Relaxed surfaces of NZr3Pd2Li (Pmma)

Miller indices refer to the conventional cell with roughly a = 8.9 Å, b = 3.3 Å, c = 7.6 Å. A slab's termination, or an adsorbate's site, needn't be the most stable one. Unless it was free, the lattice is the bulk crystal's, which may come from another functional.

A (001) slab (4 Li, 4 N, 8 Pd and 12 Zr atoms), relaxed in r2SCAN with the first 11 atoms held:
28
Lattice="3.3209 0 0 0 8.6668 0 0 0 30.1459" pbc="T T F"
Zr 0 6.5 12.241
Zr 1.66 0.472 13.012
Zr 1.66 3.861 13.012
Pd 0 2.167 14.444
Pd 1.66 6.5 14.513
Li 0 0 15.633
Li 0 4.333 15.633
Pd 1.66 2.167 16.754
Pd 0 6.5 16.822
Zr 1.66 4.805 18.254
Zr 1.66 8.195 18.254
Li 0 0.441 7.488
Li 0 3.893 7.488
Pd 0 6.5 8.573
Pd 1.66 2.167 8.76
Zr 1.66 4.853 10.099
Zr 1.66 8.148 10.099
Zr 0 2.167 10.915
N 0 4.347 11.552
N 0 8.653 11.552
Zr 0 2.167 19.038
N 0 0.02 19.725
N 0 4.313 19.725
Zr 0 6.5 20.308
Zr 1.66 0.484 21.182
Zr 1.66 3.85 21.182
Pd 1.66 6.5 22.427
Pd 0 2.167 22.665

A (001) slab (4 Li, 4 N, 8 Pd and 12 Zr atoms), relaxed in r2SCAN:
28
Lattice="3.3209 0 0 0 8.6668 0 0 0 31.2667" pbc="T T F"
Li 0 3.984 7.476
Pd 0 6.471 8.601
Pd 1.66 2.295 8.845
Zr 1.66 4.897 10.119
Zr 1.66 8.225 10.081
Zr 0 2.22 10.97
N 0 0.029 11.518
N 0 4.406 11.591
Zr 0 6.571 12.262
Zr 1.66 0.513 12.994
Zr 1.66 3.947 13.062
Pd 0 2.176 14.421
Pd 1.66 6.388 14.555
Li 0 8.552 15.499
Li 0 4.219 15.767
Pd 1.66 2.054 16.712
Pd 0 6.51 16.846
Zr 1.66 8.28 18.205
Zr 1.66 4.846 18.273
Zr 0 2.237 19.005
N 0 0.072 19.676
N 0 4.362 19.748
Zr 0 6.554 20.296
Zr 1.66 0.564 21.148
Zr 1.66 3.892 21.186
Pd 1.66 6.628 22.422
Pd 0 2.138 22.666
Li 0 8.317 23.791

A (101) slab (4 Li, 4 N, 8 Pd and 12 Zr atoms), relaxed in r2SCAN with the first 11 atoms held:
28
Lattice="3.3209 0 0 0 11.8855 0 0 0 26.0047" pbc="T T F"
N 0 2.406 11.197
Li 0 8.349 11.197
Pd 1.66 6.002 11.862
Zr 0 0.364 12.188
Zr 1.66 3.051 12.574
Zr 1.66 9.798 13.431
Pd 0 7.582 13.546
Li 0 5.189 14.162
N 0 11.131 14.162
Pd 0 2.795 14.778
Zr 1.66 0.579 14.893
Pd 0 2.014 7.6
Zr 1.66 4.236 7.639
Li 0 11.36 8.06
N 0 5.611 8.184
Pd 0 9.036 8.923
Zr 1.66 6.886 9.029
Zr 1.66 1.75 9.788
Zr 0 4.449 10.233
Pd 1.66 10.689 10.542
Zr 1.66 7.287 15.714
Zr 0 9.925 16.114
Pd 1.66 4.472 16.316
N 0 7.9 17.091
Li 0 2.175 17.39
Pd 1.66 11.532 17.543
Zr 0 5.92 17.984
Zr 1.66 8.512 18.422

A (102) slab (6 Li, 6 N, 12 Pd and 18 Zr atoms), relaxed in r2SCAN with the first 17 atoms held:
42
Lattice="3.3209 0 0 0 19.1469 0 0 0 27.7911" pbc="T T F"
Zr 0 16.431 11.491
Zr 1.66 13.714 11.914
Zr 1.66 18.866 12.691
Pd 1.66 2.745 12.928
Li 0 5.182 13.022
N 0 14.756 13.022
Pd 1.66 7.62 13.117
Zr 1.66 10.646 13.354
Zr 1.66 15.797 14.131
Zr 0 13.081 14.553
Pd 0 17.94 14.707
Li 0 1.259 14.863
N 0 10.833 14.863
Pd 0 3.726 15.019
Zr 0 8.585 15.173
Zr 1.66 5.868 15.595
Zr 1.66 11.02 16.372
Pd 0 0.147 7.579
Li 0 16.499 7.733
Zr 1.66 2.302 8.362
Li 0 13.313 9.148
N 0 3.476 9.268
Pd 1.66 15.448 9.575
Zr 1.66 18.516 9.644
Zr 1.66 4.453 10.454
Zr 0 1.785 10.908
Li 0 9.029 10.984
Pd 0 6.536 11.065
N 0 18.681 11.173
Pd 0 11.598 11.309
Pd 1.66 14.123 16.41
N 0 6.931 16.72
Pd 1.66 19.055 16.685
Zr 1.66 2.755 16.973
Li 0 16.561 17.015
Zr 1.66 7.957 17.852
Zr 0 5.146 18.161
Pd 0 10.115 18.434
N 0 2.921 18.472
Zr 0 0.77 18.731
Zr 1.66 3.091 19.934
Pd 1.66 6.108 20.051

A (102) slab (10 Li, 10 N, 20 Pd and 30 Zr atoms), relaxed in r2SCAN with the first 17 atoms held:
70
Lattice="3.3209 0 0 0 19.1469 0 0 0 35.1541" pbc="T T F"
Zr 0 8.585 15.173
Zr 1.66 5.868 15.595
Zr 1.66 11.02 16.372
Pd 1.66 14.046 16.61
N 0 6.91 16.704
Li 0 16.483 16.704
Pd 1.66 18.921 16.798
Zr 1.66 2.8 17.035
Zr 1.66 7.951 17.812
Zr 0 5.235 18.235
Pd 0 10.094 18.389
N 0 2.987 18.545
Li 0 12.56 18.545
Pd 0 15.027 18.701
Zr 0 0.739 18.854
Zr 1.66 17.169 19.277
Zr 1.66 3.174 20.054
Pd 0 0.192 7.616
Li 0 16.534 7.798
Zr 1.66 2.331 8.465
Li 0 13.338 9.157
N 0 3.496 9.375
Pd 1.66 15.463 9.632
Zr 1.66 18.562 9.693
Zr 1.66 4.501 10.544
Pd 0 6.631 10.941
Li 0 9.109 10.885
Zr 0 1.799 11.034
N 0 18.694 11.203
Pd 0 11.618 11.282
Zr 0 16.457 11.541
Zr 1.66 13.7 11.941
Zr 1.66 18.824 12.729
Pd 1.66 3.092 12.911
Li 0 5.512 13.035
Pd 1.66 7.806 12.996
N 0 14.751 13.052
Zr 1.66 10.643 13.306
Zr 1.66 15.788 14.174
Zr 0 13.071 14.575
Pd 0 17.948 14.74
Li 0 1.333 14.758
N 0 10.83 14.838
Pd 0 3.791 15.02
Pd 1.66 6.217 20.286
Li 0 8.607 20.313
N 0 18.219 20.392
Pd 1.66 11.058 20.492
Zr 1.66 14.089 20.74
Zr 1.66 0.106 21.542
Zr 0 16.506 21.872
Li 0 4.747 22.047
Pd 0 2.2 22.09
Pd 0 7.252 22.306
N 0 14.309 22.273
Zr 0 12.099 22.574
Zr 1.66 9.411 22.832
Zr 1.66 14.51 23.79
Pd 1.66 17.547 23.76
Pd 1.66 3.358 23.99
N 0 10.387 24.037
Zr 1.66 6.178 24.212
Li 0 0.86 24.414
Zr 1.66 11.376 25.204
Zr 0 8.572 25.397
N 0 6.349 25.706
Pd 0 13.527 25.805
Zr 0 4.212 26.015
Zr 1.66 6.539 27.18
Pd 1.66 9.485 27.332

A (302) slab (10 Li, 10 N, 20 Pd and 30 Zr atoms), relaxed in r2SCAN with the first 27 atoms held:
70
Lattice="3.3209 0 0 0 29.9301 0 0 0 27.4264" pbc="T T F"
Pd 1.66 0.465 11.546
N 0 4.121 11.485
Li 0 19.086 11.485
Zr 1.66 11.809 12.21
Zr 0 24.206 12.465
Pd 0 16.862 12.563
Zr 1.66 21.496 12.618
Zr 1.66 5.026 12.707
N 0 13.261 12.663
Li 0 28.226 12.663
Pd 0 9.66 12.763
Zr 0 2.316 12.861
Zr 1.66 14.713 13.115
Li 0 7.436 13.84
N 0 22.401 13.84
Pd 1.66 26.058 13.78
Pd 1.66 18.745 13.901
Zr 1.66 0.159 14.565
Zr 0 12.556 14.82
Pd 0 5.212 14.918
N 0 1.611 15.018
Zr 1.66 9.846 14.974
Li 0 16.576 15.018
Zr 1.66 23.307 15.063
Pd 0 27.941 15.118
Zr 0 20.597 15.216
Zr 1.66 3.063 15.471
Zr 1.66 5.357 7.671
Pd 0 10.336 7.791
Zr 0 17.423 7.833
Li 0 20.849 7.829
N 0 6.809 7.936
Pd 0 3.143 8.012
Zr 1.66 14.791 7.976
Zr 1.66 8.261 8.473
Li 0 0.71 9.079
N 0 15.72 9.143
Pd 1.66 19.238 9.208
Pd 1.66 12.038 9.308
Zr 1.66 23.452 9.896
Zr 1.66 3.278 10.218
Zr 0 6.02 10.183
Li 0 10.095 10.219
N 0 24.927 10.238
Pd 0 21.332 10.331
Pd 0 28.439 10.282
Zr 1.66 16.632 10.358
Zr 0 13.952 10.5
Zr 1.66 26.342 10.803
Pd 1.66 8.021 11.251
Pd 1.66 14.655 15.893
Pd 1.66 7.12 16.05
Li 0 25.678 16.093
N 0 10.67 16.19
Zr 1.66 18.45 16.817
Zr 0 0.813 17.166
Pd 0 23.466 17.344
Zr 1.66 28.063 17.285
Zr 0 8.805 17.403
N 0 19.861 17.43
Zr 1.66 11.373 17.482
Pd 0 16.455 17.491
Li 0 5.05 17.609
Zr 1.66 21.312 17.746
Li 0 14.033 17.798
Pd 1.66 2.654 18.267
Pd 1.66 25.501 18.273
N 0 28.951 18.513
Zr 1.66 29.802 19.712
Zr 0 27.194 19.757
